Relaxed point defects in Fe2Co2Al7 (C2/m)

Each is one defect in a periodic cell, named by the atoms that it adds and removes. Nearby atoms may have rearranged, and its site needn't be the most stable one. Unless it was free, the lattice is the bulk crystal's, which may come from another functional.

One Fe vacancy (Al42Co12Fe11, net moment 27.4 μB), relaxed in r2SCAN:
65
Lattice="9.163 -3.7843 -0.0249 -1.3687 7.5685 6.3001 -1.3687 -7.5685 6.3001" pbc="T T T"
Al 7.942 -3.785 0.418
Al 4.408 -2.256 1.9
Al 1.335 -1.481 1.885
Al 7.431 -1.529 1.88
Al 1.331 1.487 1.882
Fe 3.238 0.002 2.224
Fe 6.316 -3.767 2.317
Al 2.361 -3.757 3.123
Al -0.623 0.006 3.184
Al 5.332 -0.005 3.205
Fe 7.596 -7.572 3.984
Fe 4.535 -3.766 3.996
Fe 7.58 0.007 3.985
Al 3.165 -1.427 4.34
Al 3.166 1.433 4.339
Al 3.335 -6.048 4.368
Al 0.351 -5.308 4.371
Al 6.439 -5.283 4.351
Al 0.352 -2.268 4.406
Al 6.445 -2.269 4.359
Al 0.346 2.279 4.408
Al 5.938 -7.567 5.833
Al 2.863 -3.776 5.842
Al -0.091 0.005 5.837
Al 2.863 3.78 5.835
Al 5.939 0.004 5.862
Co 7.776 -9.141 6.224
Co 7.786 -5.998 6.246
Co 4.701 -2.208 6.226
Co 7.781 1.574 6.232
Co 4.698 2.217 6.227
Co 4.722 -9.791 6.254
Co 1.676 -5.995 6.294
Co 4.726 -5.344 6.252
Co 1.66 -1.624 6.348
Co 7.79 -1.562 6.254
Co 1.661 1.633 6.347
Co 1.675 5.996 6.293
Al 3.532 -7.568 6.73
Al 0.441 -3.805 6.738
Al 6.582 -3.778 6.713
Al 3.5 0.005 6.717
Al 0.45 3.81 6.744
Al 6.064 -6.063 8.176
Al 3.033 -5.319 8.202
Al 3.051 -2.281 8.202
Al -0.071 -1.537 8.207
Al 6.065 -1.518 8.169
Al -0.066 1.542 8.21
Al 6.063 1.553 8.174
Al 3.059 2.296 8.201
Fe -1.202 -3.829 8.631
Fe 4.925 -3.798 8.598
Fe 1.843 0.003 8.566
Fe -1.202 3.834 8.627
Al 0.987 -3.806 9.419
Al 7.086 -3.785 9.42
Al 4.028 0.01 9.433
Fe 0.091 0.001 10.239
Fe 3.154 -3.798 10.284
Al 5.043 -2.275 10.646
Al 5.048 -5.301 10.654
Al -1.024 -2.261 10.672
Al 1.968 -1.516 10.667
Al -1.526 0.001 12.145

One Co vacancy (Al42Co11Fe12, net moment 28.5 μB), relaxed in r2SCAN:
65
Lattice="9.163 -3.7843 -0.0249 -1.3687 7.5685 6.3001 -1.3687 -7.5685 6.3001" pbc="T T T"
Al 4.446 -2.289 1.897
Al 1.351 -1.544 1.92
Al 7.4 -1.548 1.916
Fe 6.325 -3.799 2.325
Fe 3.243 0.002 2.254
Al 2.396 -3.79 3.119
Al -0.663 0 3.11
Al 5.408 -0.012 3.15
Fe 1.488 0.016 3.947
Fe 7.595 0.015 3.94
Fe 7.65 -7.573 4.001
Fe 4.559 -3.783 4.012
Al 3.36 -6.062 4.378
Al 0.399 -5.331 4.351
Al 6.462 -5.309 4.371
Al 6.481 -2.257 4.368
Al 0.37 -2.248 4.385
Al 3.353 -1.508 4.375
Al 3.363 1.514 4.357
Al 0.335 2.274 4.369
Al -0.148 0.021 5.835
Al 5.968 -0.009 5.837
Al 2.875 3.769 5.824
Al 6.101 -7.631 5.933
Al 2.853 -3.78 5.865
Co 4.741 -9.816 6.249
Co 4.74 -5.337 6.248
Co 1.69 -6.032 6.315
Co -1.36 -2.15 6.298
Co 4.741 -2.217 6.263
Co 1.686 -1.56 6.319
Co 1.695 1.569 6.309
Co -1.362 2.214 6.297
Co 4.721 2.19 6.255
Co -1.368 5.369 6.293
Co 1.719 5.977 6.313
Al 0.342 -3.84 6.632
Al 3.591 -7.58 6.705
Al 6.593 -3.764 6.726
Al 3.549 -0.001 6.734
Al 6.527 3.742 6.692
Al 0.462 3.775 6.73
Al -0.067 -6.036 8.151
Al 6.065 -6.035 8.178
Al 3.09 -5.313 8.189
Al 3.063 -2.259 8.201
Al -0.017 -1.517 8.201
Al 6.107 -1.508 8.195
Al -0.035 1.522 8.201
Al 6.072 1.506 8.194
Al 3.081 2.263 8.202
Fe -1.218 -3.784 8.56
Fe 4.942 -3.764 8.597
Fe 1.887 0.003 8.597
Fe -1.159 3.794 8.627
Al 1.002 -3.807 9.362
Al 7.094 -3.785 9.458
Al 4.061 -0.016 9.498
Fe 3.175 -3.782 10.264
Fe 0.107 -0.01 10.255
Al 5.067 -5.323 10.643
Al -1.005 -2.279 10.674
Al 5.111 -2.257 10.707
Al 1.972 -1.541 10.665
Al -1.466 -0.045 12.178

One Al vacancy (Al41Co12Fe12, net moment 30.6 μB), relaxed in r2SCAN:
65
Lattice="9.163 -3.7843 -0.0249 -1.3687 7.5685 6.3001 -1.3687 -7.5685 6.3001" pbc="T T T"
Al 8.029 -3.778 0.454
Al 4.315 -2.237 1.898
Al 7.531 -1.579 1.942
Al 1.347 -1.494 1.913
Al 1.341 1.499 1.913
Fe 6.222 -3.786 2.173
Fe 3.227 0.01 2.335
Al 5.436 -0.008 3.103
Al 2.358 -3.776 3.172
Fe 4.567 -3.794 3.94
Fe 7.586 -7.557 3.959
Fe 7.587 -0.012 3.965
Fe 1.572 0.001 4.102
Al 0.264 -2.205 4.334
Al 0.258 2.198 4.33
Al 3.444 -6.043 4.375
Al 0.306 -5.285 4.373
Al 6.453 -5.283 4.363
Al 6.447 -2.291 4.362
Al 3.48 -1.547 4.377
Al 3.479 1.554 4.384
Al 5.945 -7.573 5.849
Al -0.235 -0.007 5.822
Al 2.919 -3.784 5.853
Al 5.949 0.005 5.855
Al 2.919 3.784 5.862
Co 1.689 -5.988 6.248
Co 1.676 -1.557 6.221
Co 1.66 1.546 6.215
Co 1.677 5.997 6.241
Co 7.789 -5.994 6.265
Co -1.363 -5.359 6.31
Co 4.737 -5.365 6.327
Co 4.748 -2.212 6.334
Co 7.789 -1.582 6.264
Co -1.363 5.366 6.311
Co 4.749 -9.796 6.355
Co 4.766 2.238 6.361
Al 3.506 -7.569 6.723
Al 0.481 -3.779 6.727
Al 6.567 -3.79 6.721
Al 3.506 0 6.713
Al 0.477 3.779 6.72
Al 6.12 -6.068 8.202
Al 2.981 -5.31 8.201
Al 2.981 -2.252 8.194
Al -0.003 -1.516 8.191
Al 6.123 -1.506 8.205
Al -0.001 1.51 8.191
Al 6.168 1.586 8.246
Al 2.947 2.23 8.191
Fe -1.16 -3.796 8.616
Fe 4.909 -3.783 8.561
Fe 1.882 -0.009 8.625
Fe -1.161 3.796 8.61
Al 4.071 0.009 9.397
Al 0.986 -3.793 9.479
Al -2.053 0 9.45
Fe 3.174 -3.775 10.251
Fe 0.148 -0.001 10.314
Al 5.057 -5.294 10.684
Al -1.067 -2.279 10.671
Al 5.06 -2.268 10.684
Al 2.076 -1.532 10.681
Al -1.51 0.006 12.154
